Relaxed structures from a DFT study of P on O's site in HfZrO4 (P21)

They can include metastable forms and reference structures, such as a clean host or a free molecule. Learned potentials proposed many of the starting structures, and made any amorphous part.

A periodic cell (Hf16O63PZr16, charge +3), relaxed in r2SCAN:
96
Lattice="-0.0046 0 10.5321 10.0993 0 5.2652 -0.0023 10.1551 5.266" pbc="T T T"
O 2.115 0.698 1.938
Zr 1.307 2.596 2.228
O 2.94 3.218 3.295
O 0.294 3.772 3.821
O 5.185 1.26 3.874
O 0.165 6.288 3.881
O 7.907 0.696 4.547
O 2.751 0.782 4.542
O 2.799 5.845 4.544
Hf 3.828 2.547 5.09
Hf 1.167 5.047 5.456
O 7.226 3.265 5.849
O 2.166 3.28 5.951
O 2.239 8.373 5.992
O 9.913 1.249 6.4
O 4.867 1.299 6.456
O 4.852 6.373 6.467
O 4.841 3.834 6.593
O 2.295 0.724 7.224
O 7.188 0.731 7.179
O 2.141 5.794 7.155
O 7.181 5.779 7.154
Zr 6.175 2.567 7.637
Zr 1.215 7.642 7.712
Zr 6.22 7.633 7.718
Zr 1.282 2.517 7.777
Zr 8.924 5.176 7.945
Zr 3.877 5.115 8.034
Zr 3.948 0 8.101
Zr 3.84 10.147 8.061
O 8.048 3.216 8.437
O 2.952 3.26 8.572
O 7.946 8.257 8.633
O 2.869 8.361 8.656
O 0.217 1.234 9.13
O 5.286 1.3 9.134
O 0.2 6.45 9.145
O 5.229 6.378 9.121
P 9.291 2.497 9.219
O 5.278 3.855 9.221
O 0.167 3.831 9.276
O 5.254 8.9 9.312
O 0.174 9.135 9.361
O 2.858 5.827 9.798
O 7.889 5.77 9.786
O 2.895 0.754 9.853
O 7.948 0.753 9.857
Hf 3.949 2.565 10.31
Hf 3.925 7.601 10.348
Hf 8.898 7.546 10.394
Hf 1.146 5.113 10.63
Hf 6.239 0.013 10.686
Hf 6.188 5.122 10.664
Hf 6.22 10.151 10.695
Hf 1.334 9.986 10.864
O 2.181 3.269 11.088
O 6.911 3.28 11.151
O 2.251 8.261 11.299
O 7.266 8.367 11.25
Hf 8.528 2.283 11.512
O 9.893 6.311 11.75
O 4.845 6.377 11.75
O 10.074 1.079 11.837
O 4.859 1.29 11.758
O 4.702 3.864 11.883
O 4.891 8.902 11.93
O 9.933 8.857 11.946
O 9.923 3.773 11.971
O 7.32 0.826 12.414
O 2.099 5.697 12.439
O 7.208 5.776 12.42
Zr 5.982 2.613 13.044
Zr 6.236 7.617 13.001
Zr 1.23 7.525 13.081
Zr 8.867 10.13 13.235
Zr 3.834 5.129 13.331
Zr 8.931 5.156 13.334
O 7.972 3.129 13.604
O 2.913 8.332 13.895
O 7.96 8.322 13.872
O 5.227 6.362 14.406
O 5.222 3.843 14.563
O 5.287 8.893 14.611
O 0.198 8.821 14.654
O 7.909 5.829 15.07
Hf 8.93 2.513 15.577
Hf 3.889 7.631 15.633
Hf 8.948 7.691 15.633
Hf 6.215 5.108 15.933
Hf 1.204 10.139 15.946
O 7.292 8.413 16.533
O 9.884 6.347 16.975
O 9.887 3.816 17.082
O 4.883 8.915 17.199
O 9.981 8.775 17.276
Zr 8.973 10.005 18.703

A periodic cell (Hf16O63PZr16, atomic moments summing to 0.7 μB), relaxed in r2SCAN:
96
Lattice="-0.0046 0 10.5321 10.0993 0 5.2652 -0.0023 10.1551 5.266" pbc="T T T"
O 2.189 0.806 1.927
Zr 1.253 2.876 2.291
Zr 3.858 0.022 2.812
O 2.943 3.257 3.345
P 0.536 1.11 3.715
O 5.249 1.293 3.854
O 0.145 6.347 3.895
O 0.16 3.85 4.034
O 7.886 0.742 4.553
O 2.812 5.866 4.553
O 3.019 0.573 4.688
Hf 3.862 2.521 5.106
Hf 6.193 0.039 5.416
Hf 1.151 5.081 5.436
O 2.188 3.285 5.935
O 7.224 3.281 5.947
O 2.218 8.393 6.012
O 9.916 1.319 6.361
O 4.846 1.304 6.491
O 4.835 6.367 6.473
O 4.85 3.833 6.64
O 7.152 0.773 7.154
O 2.134 5.779 7.185
O 7.188 5.805 7.173
O 2.192 0.712 7.251
Zr 1.167 2.553 7.716
Zr 6.219 2.593 7.712
Zr 6.233 7.643 7.737
Zr 1.173 7.624 7.766
Zr 3.849 5.09 8.046
Zr 3.912 0.023 8.095
Zr 8.875 5.111 8.069
O 2.919 3.226 8.543
O 7.908 3.302 8.621
O 2.893 8.331 8.62
O 7.944 8.317 8.63
O 0.189 1.267 9.095
O 5.261 1.293 9.136
O 0.155 6.302 9.109
O 5.226 6.356 9.132
O 0.201 3.804 9.278
O 5.237 3.834 9.311
O 5.29 8.887 9.313
O 0.187 8.737 9.421
O 2.877 0.737 9.849
O 7.901 0.746 9.803
O 2.842 5.845 9.805
O 7.865 5.855 9.838
Hf 3.906 2.541 10.33
Hf 3.905 7.627 10.331
Hf 8.883 2.552 10.366
Hf 8.918 7.641 10.38
Hf 1.138 5.136 10.618
Hf 1.171 0.042 10.712
Hf 6.237 0.023 10.718
Hf 6.198 5.093 10.689
Hf 1.272 9.986 10.911
O 2.208 3.32 11.056
O 7.226 3.296 11.212
O 2.227 8.172 11.305
O 7.289 8.444 11.299
O 9.898 1.242 11.739
O 4.864 1.293 11.728
O 4.819 6.36 11.739
O 9.882 6.355 11.738
O 4.85 3.826 11.919
O 9.894 3.806 11.899
O 4.86 8.907 11.916
O 9.944 8.886 11.949
O 7.217 0.736 12.443
O 7.168 5.793 12.446
O 2.075 5.598 12.496
Zr 6.212 2.561 12.993
Zr 6.182 7.618 12.994
Zr 1.2 7.547 13.088
Zr 8.732 10.02 13.222
Zr 8.914 0.01 13.339
Zr 8.886 5.078 13.304
Zr 3.877 5.091 13.352
O 7.934 3.243 13.838
O 7.893 8.234 13.907
O 2.909 8.327 13.889
O 5.225 6.363 14.416
O 5.243 3.823 14.589
O 0.203 8.886 14.648
O 5.254 8.904 14.605
O 7.898 5.776 15.102
Hf 8.913 2.553 15.601
Hf 3.863 7.649 15.655
Hf 8.907 7.577 15.664
Hf 6.201 5.087 15.96
O 7.268 8.398 16.529
O 9.912 6.372 17.012
O 9.822 3.905 17.09
O 4.873 8.907 17.206
O 9.963 8.845 17.312

A periodic cell (Hf16O63PZr16, charge +2, atomic moments summing to 0.7 μB), relaxed in r2SCAN:
96
Lattice="-0.0046 0 10.5321 10.0993 0 5.2652 -0.0023 10.1551 5.266" pbc="T T T"
O 1.887 0.557 2.293
Zr 1.166 2.852 2.299
O 2.904 3.19 3.325
P 0.656 0.67 3.442
O 5.281 1.295 3.878
O 0.139 6.302 3.896
O 0.166 3.73 4.032
O 7.898 0.756 4.539
O 2.793 5.861 4.545
O 3.055 0.582 4.711
Hf 3.865 2.538 5.117
Hf 6.191 0.079 5.427
Hf 1.135 5.053 5.431
O 2.182 3.275 5.939
O 7.219 3.304 5.948
O 2.244 8.42 6
O 10.055 1.417 6.264
O 4.837 1.32 6.521
O 4.846 6.378 6.471
O 4.837 3.851 6.639
O 7.154 0.858 7.118
O 2.133 5.776 7.165
O 7.183 5.812 7.18
O 2.224 0.735 7.302
Zr 1.162 2.581 7.709
Zr 6.2 2.63 7.711
Zr 1.224 7.613 7.705
Zr 6.237 7.629 7.735
Zr 3.937 0.027 8.127
Zr 3.849 5.099 8.056
Zr 8.851 5.107 8.067
Zr 3.942 10.138 8.128
O 2.901 3.243 8.582
O 7.911 3.298 8.622
O 2.928 8.303 8.614
O 7.923 8.346 8.656
O 0.153 1.253 9.002
O 0.181 6.384 9.132
O 5.226 6.37 9.141
O 5.278 1.298 9.183
O 0.198 3.831 9.28
O 5.231 3.848 9.306
O 0.235 8.878 9.344
O 5.285 8.907 9.322
O 7.986 0.706 9.73
O 2.848 5.834 9.818
O 7.848 5.878 9.838
O 2.865 0.754 9.948
Hf 3.896 2.568 10.347
Hf 3.896 7.615 10.343
Hf 8.829 2.538 10.379
Hf 8.915 7.628 10.372
Hf 1.127 0.004 10.617
Hf 1.135 5.15 10.627
Hf 6.246 0.037 10.724
Hf 6.189 5.099 10.687
Hf 1.357 10.035 10.955
O 2.203 3.322 11.146
O 7.209 3.293 11.202
O 2.224 8.193 11.311
O 7.376 8.559 11.403
O 9.975 1.258 11.605
O 4.812 6.357 11.748
O 9.891 6.363 11.74
O 4.797 1.28 11.791
O 4.85 3.827 11.915
O 9.865 3.818 11.905
O 4.88 8.914 11.925
O 9.961 8.891 11.896
O 7.247 0.813 12.385
O 7.172 5.806 12.433
O 2.066 5.622 12.498
Zr 6.202 2.592 13.005
Zr 6.137 7.572 13.006
Zr 1.205 7.533 13.089
Zr 8.576 9.868 13.111
Zr 8.894 5.128 13.323
Zr 3.84 5.058 13.351
O 7.91 3.303 13.838
O 7.883 8.16 13.935
O 2.909 8.352 13.896
O 5.201 6.345 14.41
O 5.213 3.825 14.589
O 0.196 8.86 14.613
O 5.276 8.899 14.614
O 7.916 5.804 15.13
Hf 8.891 2.574 15.569
Hf 3.87 7.635 15.647
Hf 8.939 7.619 15.683
Hf 6.21 5.089 15.951
O 7.314 8.442 16.555
O 9.902 6.389 17.019
O 9.816 3.926 17.102
O 4.912 8.916 17.208
O 9.988 8.863 17.287
Zr 8.884 10.151 18.558

A periodic cell (Hf16O63PZr16, charge +5), relaxed in r2SCAN:
96
Lattice="-0.0046 0 10.5321 10.0993 0 5.2652 -0.0023 10.1551 5.266" pbc="T T T"
O 2.167 0.532 2.084
Zr 1.132 2.953 2.265
O 2.881 3.196 3.326
P 1.41 0.808 3.439
O 5.152 1.263 3.889
O 0.113 6.278 3.931
O 0.123 3.736 4.012
O 2.586 0.697 4.507
O 2.79 5.851 4.529
O 7.857 0.795 4.58
Hf 3.853 2.597 5.116
Hf 1.143 5.024 5.42
Hf 6.167 0.066 5.453
O 2.156 3.254 5.945
O 7.18 3.298 5.97
O 2.258 8.373 5.976
O 4.736 1.268 6.454
O 9.977 1.34 6.524
O 4.861 6.332 6.503
O 4.81 3.822 6.628
O 7.096 0.825 7.158
O 2.124 5.747 7.163
O 2.193 0.69 7.297
Zr 1.15 2.576 7.733
Zr 6.177 2.598 7.73
Zr 1.292 7.556 7.665
Zr 6.26 7.61 7.77
Zr 4.105 10.045 7.994
Zr 3.846 5.072 8.072
Zr 8.838 5.107 8.099
O 2.893 3.219 8.569
O 7.841 3.361 8.636
O 2.926 8.34 8.632
O 7.885 8.4 8.737
O 0.143 1.279 9.121
O 5.216 6.349 9.138
O 0.498 9.74 9.104
O 5.254 1.285 9.151
O 0.194 3.906 9.245
O 0.11 6.59 9.2
O 5.201 3.832 9.31
O 5.281 8.89 9.338
O 8.027 0.782 9.685
O 2.825 5.861 9.796
O 7.785 5.922 9.761
O 2.854 0.715 9.916
Hf 3.873 2.533 10.339
Hf 8.812 2.574 10.394
Hf 3.894 7.593 10.353
Hf 8.914 7.622 10.412
Hf 1.128 5.191 10.597
Hf 6.312 0.058 10.666
Hf 6.166 5.089 10.691
O 2.151 3.302 11.102
O 7.204 3.319 11.232
Hf 1.176 9.9 11.193
O 2.189 8.165 11.325
O 7.431 8.61 11.494
O 9.937 1.252 11.638
O 4.856 1.248 11.735
O 9.905 6.332 11.736
O 4.811 6.344 11.764
O 4.834 3.8 11.915
O 9.865 3.802 11.892
O 4.891 8.878 11.923
O 9.998 8.856 11.961
O 7.234 0.81 12.406
O 7.211 5.862 12.381
O 2.028 5.506 12.518
Zr 6.204 2.569 13.007
Zr 6.188 7.584 13.023
Zr 8.602 9.906 13.094
Zr 1.225 7.443 13.171
Zr 3.852 5.047 13.328
Zr 8.915 5.123 13.266
Zr 8.831 0.01 13.38
Zr 3.932 10.143 13.402
O 7.927 3.26 13.842
O 2.936 8.302 13.88
O 7.973 8.248 14.046
O 5.223 6.329 14.416
O 5.197 3.806 14.575
O 5.299 8.889 14.611
O 0.193 8.844 14.664
O 7.827 5.672 15.009
Hf 8.875 2.594 15.59
Hf 3.892 7.597 15.626
Hf 6.129 5.034 15.948
Hf 8.629 7.276 15.86
Hf 1.125 10.149 15.92
O 7.3 8.527 16.614
O 9.742 3.935 17.051
O 9.968 6.362 17.071
O 4.95 8.857 17.18
O 9.928 8.802 17.382
O 7.389 6.044 17.465

A periodic cell (Hf16O63PZr16, charge +4, atomic moments summing to 0.7 μB), relaxed in r2SCAN:
96
Lattice="-0.0046 0 10.5321 10.0993 0 5.2652 -0.0023 10.1551 5.266" pbc="T T T"
O 2.111 0.578 2.112
Zr 1.144 2.877 2.267
O 2.876 3.204 3.332
P 1.308 0.757 3.599
O 5.165 1.28 3.889
O 0.152 6.302 3.919
O 0.143 3.735 4.016
O 2.694 0.623 4.481
O 7.858 0.795 4.59
O 2.837 5.812 4.57
Hf 3.856 2.6 5.109
Hf 6.156 0.071 5.447
Hf 1.156 5.035 5.429
O 2.147 3.228 5.949
O 7.182 3.299 5.978
O 2.233 8.373 5.955
O 4.736 1.28 6.46
O 9.93 1.329 6.538
O 4.862 6.352 6.508
O 4.809 3.836 6.631
O 7.083 0.806 7.175
O 2.112 5.741 7.187
O 2.167 0.708 7.309
Zr 6.181 2.605 7.73
Zr 1.261 7.605 7.673
Zr 1.145 2.6 7.762
Zr 6.229 7.639 7.755
Zr 4.048 10.087 7.994
Zr 3.844 5.099 8.077
Zr 8.863 5.102 8.101
O 2.899 3.233 8.581
O 7.866 3.333 8.631
O 2.982 8.264 8.567
O 7.889 8.38 8.713
O 0.537 9.477 8.976
O 5.242 6.357 9.145
O 0.16 1.303 9.177
O 5.258 1.29 9.153
O 0.125 6.565 9.204
O 5.217 3.837 9.308
O 0.195 3.908 9.265
O 5.271 8.912 9.331
O 8.064 0.742 9.704
O 2.849 5.844 9.822
O 7.83 5.886 9.789
O 2.864 0.717 9.919
Hf 3.883 2.547 10.341
Hf 8.844 2.553 10.394
Hf 3.876 7.611 10.35
Hf 8.93 7.628 10.376
Hf 1.145 5.182 10.623
Hf 1.13 0.012 10.669
Hf 6.293 0.058 10.669
Hf 6.182 5.09 10.692
O 2.167 3.304 11.119
O 7.216 3.28 11.217
Hf 1.121 9.999 11.152
O 2.17 8.223 11.284
O 7.418 8.595 11.473
O 4.844 1.27 11.738
O 9.905 6.347 11.736
O 9.846 1.268 11.798
O 4.83 6.361 11.756
O 4.849 3.812 11.917
O 9.875 3.817 11.897
O 4.881 8.892 11.915
O 9.964 8.856 11.87
O 7.187 0.753 12.431
O 7.206 5.833 12.402
O 2.081 5.603 12.502
Zr 6.215 2.569 13.01
Zr 6.185 7.585 13.012
Zr 1.205 7.51 13.102
Zr 8.609 9.885 13.072
Zr 3.855 5.065 13.332
Zr 8.926 5.138 13.279
Zr 8.841 0.036 13.398
Zr 3.917 10.151 13.392
O 7.941 3.247 13.84
O 2.935 8.293 13.868
O 7.986 8.211 14.016
O 5.233 6.34 14.42
O 5.21 3.813 14.579
O 0.203 8.883 14.602
O 5.292 8.899 14.589
O 7.851 5.662 15.04
Hf 8.88 2.603 15.607
Hf 3.886 7.61 15.626
Hf 8.649 7.307 15.861
Hf 6.137 5.049 15.955
O 7.231 8.481 16.561
O 9.773 3.918 17.07
O 9.96 6.344 17.074
O 4.909 8.886 17.156
O 9.852 8.807 17.282
O 7.379 6.033 17.501

A periodic cell (Hf16O63PZr16, charge -1), relaxed in r2SCAN:
96
Lattice="-0.0046 0 10.5321 10.0993 0 5.2652 -0.0023 10.1551 5.266" pbc="T T T"
O 2.174 0.545 1.879
Zr 1.236 2.416 2.271
Zr 3.89 0.023 2.835
O 3.053 3.113 3.24
O 0.131 1.081 3.763
O 5.278 1.266 3.881
O 0.175 6.443 3.902
P 0.443 3.683 4.123
O 7.902 0.729 4.543
O 2.834 0.765 4.559
O 2.893 5.847 4.56
Hf 3.857 2.571 5.09
Hf 1.145 0.013 5.396
Hf 6.217 0.021 5.429
Hf 1.246 5.346 5.583
O 7.246 3.266 5.947
O 2.143 8.228 5.926
O 2.357 3.427 6.097
O 9.931 1.239 6.366
O 4.835 1.282 6.456
O 4.828 6.361 6.465
O 4.916 3.833 6.688
O 2.157 0.735 7.152
O 7.198 0.727 7.16
O 7.164 5.783 7.201
O 2.167 5.856 7.339
Zr 1.198 2.601 7.711
Zr 6.236 2.558 7.713
Zr 6.228 7.605 7.739
Zr 1.161 7.688 7.8
Zr 3.849 0.04 8.039
Zr 3.881 5.067 8.078
Zr 8.953 5.078 8.072
O 2.916 3.245 8.646
O 7.878 3.237 8.626
O 2.887 8.357 8.633
O 7.913 8.366 8.598
O 0.189 1.285 9.081
O 5.229 1.283 9.134
O 5.21 6.359 9.135
O 0.188 6.343 9.166
O 0.222 3.816 9.329
O 5.256 3.83 9.34
O 5.235 8.892 9.336
O 0.171 8.827 9.352
O 7.837 0.644 9.795
O 2.859 0.742 9.827
O 7.87 5.888 9.814
O 2.862 5.818 9.876
Hf 8.896 7.649 10.346
Hf 8.762 2.404 10.4
Hf 3.915 2.559 10.351
Hf 3.857 7.618 10.373
Hf 1.156 5.093 10.7
Hf 6.226 5.113 10.703
O 2.237 3.313 11.206
O 2.182 8.373 11.226
O 7.237 8.383 11.246
O 7.22 3.331 11.261
O 9.914 1.283 11.71
O 4.849 6.365 11.739
O 4.841 1.285 11.756
O 9.841 6.436 11.808
O 4.873 3.836 11.915
O 4.846 8.899 11.93
O 9.924 8.905 11.914
O 9.955 3.876 12.04
O 7.228 0.775 12.397
O 2.156 5.818 12.464
O 7.188 5.79 12.463
Zr 6.205 2.58 13.019
Zr 1.169 7.647 12.991
Zr 6.206 7.622 12.997
Zr 8.911 0.043 13.315
Zr 3.837 5.053 13.323
Zr 8.917 5.101 13.335
Zr 8.878 10.103 13.285
O 7.936 3.247 13.867
O 7.94 8.261 13.868
O 2.865 8.37 13.879
O 5.229 6.355 14.392
O 5.258 3.83 14.611
O 0.16 8.919 14.566
O 5.239 8.899 14.578
O 7.906 5.8 15.13
Hf 8.93 2.557 15.598
Hf 3.888 7.626 15.611
Hf 8.898 7.601 15.648
Hf 1.181 10.107 15.905
Hf 6.22 5.086 15.985
Hf 6.168 10.143 15.979
O 7.213 8.351 16.498
O 9.9 6.359 17.025
O 9.873 3.792 17.101
O 4.836 8.893 17.2
O 9.89 8.9 17.19

A periodic cell (Hf16O63PZr16, charge +1), relaxed in r2SCAN:
96
Lattice="-0.0046 0 10.5321 10.0993 0 5.2652 -0.0023 10.1551 5.266" pbc="T T T"
O 2.192 0.527 1.843
Zr 1.302 2.376 2.308
Zr 3.89 0.014 2.82
O 0.122 1.048 3.726
O 5.261 1.291 3.868
O 0.154 6.363 3.902
O 2.829 0.775 4.519
O 7.874 0.755 4.506
P 0.688 3.375 4.498
O 2.885 5.824 4.563
Hf 3.923 2.539 5.026
Hf 1.159 0.003 5.397
Hf 6.219 0.024 5.435
Hf 1.179 5.455 5.569
O 1.993 3.281 5.662
O 2.125 8.196 5.917
O 7.265 3.349 6.014
O 9.966 1.238 6.341
O 4.87 1.305 6.448
O 4.858 6.373 6.483
O 4.799 3.821 6.624
O 0.003 3.99 6.922
O 2.185 0.782 7.118
O 7.245 0.817 7.118
O 7.189 5.785 7.234
O 2.194 5.854 7.288
Zr 6.239 2.587 7.706
Zr 1.145 2.562 7.812
Zr 6.21 7.638 7.751
Zr 1.158 7.677 7.822
Zr 3.841 0.04 8.024
Zr 3.888 5.122 8.093
Zr 8.869 5.099 8.081
O 2.902 3.272 8.53
O 2.896 8.35 8.633
O 7.896 8.382 8.608
O 8.018 3.231 8.688
O 0.166 1.253 9.076
O 5.234 1.288 9.105
O 0.198 6.32 9.186
O 5.224 6.383 9.158
O 5.282 3.837 9.297
O 5.241 8.911 9.326
O 0.18 8.815 9.354
O 0.157 3.777 9.48
O 7.798 0.564 9.732
O 2.845 0.778 9.791
O 7.875 5.888 9.835
O 2.858 5.816 9.878
Hf 3.916 2.562 10.318
Hf 3.856 7.633 10.382
Hf 8.878 7.664 10.361
Hf 8.628 2.236 10.46
Hf 1.16 5.079 10.746
Hf 6.212 5.138 10.718
O 2.25 3.291 11.179
O 2.185 8.386 11.244
O 7.244 3.387 11.275
O 7.257 8.434 11.272
O 4.846 1.297 11.734
O 9.93 1.284 11.728
O 4.838 6.383 11.752
O 9.803 6.476 11.829
O 4.879 3.852 11.885
O 4.856 8.916 11.923
O 9.945 8.908 11.903
O 7.31 0.887 12.276
O 2.151 5.819 12.478
O 7.174 5.803 12.472
Zr 6.213 2.611 12.994
Zr 1.157 7.637 12.988
Zr 6.207 7.623 13.011
Zr 8.881 10.082 13.242
Zr 8.896 0.026 13.301
Zr 3.846 5.073 13.307
Zr 8.894 5.11 13.384
O 3.087 3.127 13.729
O 7.932 3.252 13.891
O 7.947 8.246 13.863
O 2.845 8.382 13.885
O 5.218 6.355 14.402
O 5.287 3.834 14.593
O 0.151 8.884 14.558
O 5.218 8.891 14.573
O 7.877 5.832 15.155
Hf 3.865 7.609 15.604
Hf 8.888 2.522 15.655
Hf 8.898 7.614 15.651
Hf 1.188 10.086 15.888
Hf 6.194 5.112 15.969
Hf 6.125 10.118 15.961
O 7.213 8.373 16.525
O 9.868 6.348 17.04
O 4.826 8.898 17.191
O 9.894 8.901 17.186
O 9.969 3.787 17.35

A periodic cell (Hf16O63PZr16, charge +3), relaxed in r2SCAN:
96
Lattice="-0.0046 0 10.5321 10.0993 0 5.2652 -0.0023 10.1551 5.266" pbc="T T T"
O 2.156 0.553 1.842
Zr 1.284 2.379 2.373
Zr 3.884 0.001 2.799
O 2.787 3.296 3.405
O 0.12 1.294 3.805
O 0.152 6.325 3.783
O 5.217 1.316 3.867
O 2.846 0.733 4.493
Hf 3.908 2.543 5.03
Hf 6.169 0.041 5.422
Hf 1.166 0.058 5.412
P 0.718 3.711 5.428
Hf 1.409 6.118 5.366
O 1.994 2.821 5.926
O 2.133 8.071 5.863
O 7.28 3.37 6.025
O 9.925 1.257 6.386
O 4.816 1.301 6.473
O 4.868 6.376 6.454
O 4.797 3.821 6.599
O 7.225 0.805 7.11
O 2.105 0.554 7.235
O 2.144 5.813 7.243
O 7.172 5.809 7.167
Zr 6.215 2.589 7.715
Zr 6.183 7.633 7.717
Zr 1.136 7.678 7.898
Zr 1.24 2.369 7.973
Zr 8.81 5.102 8.016
Zr 3.848 5.12 8.061
O 2.925 3.253 8.573
O 2.917 8.311 8.569
O 7.887 8.352 8.571
O 8.001 3.238 8.682
O 5.234 1.288 9.134
O 5.213 6.373 9.12
O 0.112 1.166 9.153
O 0.192 6.337 9.172
O 5.275 3.833 9.288
O 0.182 8.927 9.334
O 5.239 8.919 9.285
O 0.15 3.745 9.498
O 7.833 0.561 9.714
O 2.789 0.795 9.771
O 7.868 5.869 9.792
O 2.845 5.798 9.853
Hf 3.918 2.554 10.336
Hf 3.867 7.615 10.346
Hf 8.806 7.64 10.332
Hf 8.648 2.228 10.43
Hf 6.214 5.109 10.682
Hf 1.172 5.052 10.761
O 2.244 3.245 11.228
O 2.17 8.368 11.164
O 7.244 8.457 11.221
O 7.241 3.362 11.255
O 4.865 6.371 11.716
O 4.83 1.284 11.753
O 9.902 1.256 11.758
O 9.799 6.44 11.785
O 4.856 3.819 11.9
O 4.846 8.899 11.884
O 9.967 8.909 11.916
O 10.086 3.767 12.183
O 7.299 0.873 12.26
O 7.208 5.802 12.426
O 2.178 5.849 12.455
Zr 1.168 7.676 12.871
Zr 6.227 2.601 12.986
Zr 6.263 7.639 12.957
Zr 8.91 10.147 13.227
Zr 3.891 5.114 13.257
Zr 3.874 10.149 13.3
Zr 8.895 5.125 13.376
O 7.995 8.266 13.806
O 7.922 3.28 13.887
O 2.889 8.303 13.882
O 5.313 6.39 14.365
O 5.238 3.833 14.543
O 5.289 8.927 14.509
O 0.152 8.822 14.559
O 7.811 0.771 15.002
O 3.107 5.778 15.076
O 7.891 5.829 15.1
Hf 4.038 7.651 15.55
Hf 8.837 2.492 15.633
Hf 8.884 7.642 15.624
Hf 6.191 5.103 15.931
Hf 1.137 10.082 15.894
Hf 6.144 10.152 15.956
O 7.194 8.373 16.484
O 9.869 6.345 16.98
O 4.816 8.907 17.127
O 9.866 8.897 17.142
O 10.053 3.816 17.474
Zr 8.864 10.136 18.548

A periodic cell (Hf16O63PZr16, atomic moments summing to 0.7 μB), relaxed in r2SCAN:
96
Lattice="-0.0046 0 10.5321 10.0993 0 5.2652 -0.0023 10.1551 5.266" pbc="T T T"
O 2.172 0.526 1.868
Zr 1.274 2.394 2.269
Zr 3.89 0.022 2.834
O 3.051 3.113 3.224
O 0.132 1.083 3.756
O 5.273 1.275 3.877
O 0.169 6.391 3.908
P 0.482 3.583 4.242
O 7.896 0.74 4.529
O 2.836 0.761 4.548
O 2.901 5.834 4.567
Hf 3.87 2.564 5.076
Hf 1.151 0.013 5.401
Hf 6.219 0.026 5.43
Hf 1.235 5.397 5.599
O 2.134 8.208 5.921
O 7.252 3.3 5.968
O 2.234 3.37 5.95
O 9.949 1.24 6.351
O 4.847 1.294 6.456
O 4.852 6.371 6.479
O 4.867 3.834 6.663
O 2.16 0.74 7.145
O 7.217 0.759 7.144
O 7.179 5.776 7.225
O 2.188 5.86 7.333
Zr 1.185 2.599 7.737
Zr 6.229 2.57 7.7
Zr 6.218 7.63 7.749
Zr 1.163 7.693 7.811
Zr 3.844 0.038 8.033
Zr 3.895 5.097 8.094
Zr 8.895 5.089 8.07
O 7.928 3.221 8.634
O 2.921 3.256 8.593
O 2.898 8.35 8.636
O 7.913 8.365 8.6
O 0.186 1.276 9.072
O 5.234 1.286 9.125
O 0.199 6.342 9.182
O 5.226 6.372 9.155
O 5.273 3.835 9.321
O 0.174 8.833 9.348
O 5.242 8.901 9.328
O 0.195 3.804 9.392
O 7.82 0.594 9.768
O 2.859 0.752 9.816
O 7.878 5.873 9.829
O 2.869 5.812 9.887
Hf 3.918 2.562 10.334
Hf 8.673 2.312 10.418
Hf 3.857 7.628 10.381
Hf 8.892 7.65 10.355
Hf 1.156 5.093 10.72
Hf 6.215 5.126 10.717
O 2.237 3.298 11.185
O 2.176 8.367 11.234
O 7.213 3.342 11.261
O 7.243 8.397 11.251
O 9.914 1.297 11.71
O 4.836 1.292 11.75
O 4.84 6.374 11.755
O 9.832 6.461 11.826
O 4.868 3.842 11.905
O 4.85 8.908 11.924
O 9.93 8.911 11.904
O 10.02 3.942 12.098
O 7.255 0.813 12.349
O 2.143 5.804 12.479
O 7.181 5.791 12.469
Zr 6.203 2.591 13.018
Zr 1.16 7.64 12.991
Zr 6.209 7.624 13.003
Zr 8.908 0.041 13.312
Zr 3.842 5.065 13.32
Zr 8.887 10.099 13.262
Zr 8.913 5.111 13.359
O 7.936 3.249 13.871
O 7.949 8.254 13.861
O 2.858 8.367 13.88
O 5.23 6.357 14.4
O 5.261 3.833 14.603
O 0.158 8.897 14.559
O 5.23 8.896 14.573
O 7.898 5.814 15.147
Hf 8.918 2.548 15.619
Hf 3.88 7.619 15.61
Hf 8.898 7.612 15.649
Hf 1.183 10.097 15.889
Hf 6.208 5.095 15.974
Hf 6.138 10.13 15.975
O 7.206 8.353 16.508
O 9.876 6.356 17.04
O 9.909 3.788 17.204
O 4.829 8.899 17.196
O 9.889 8.907 17.186
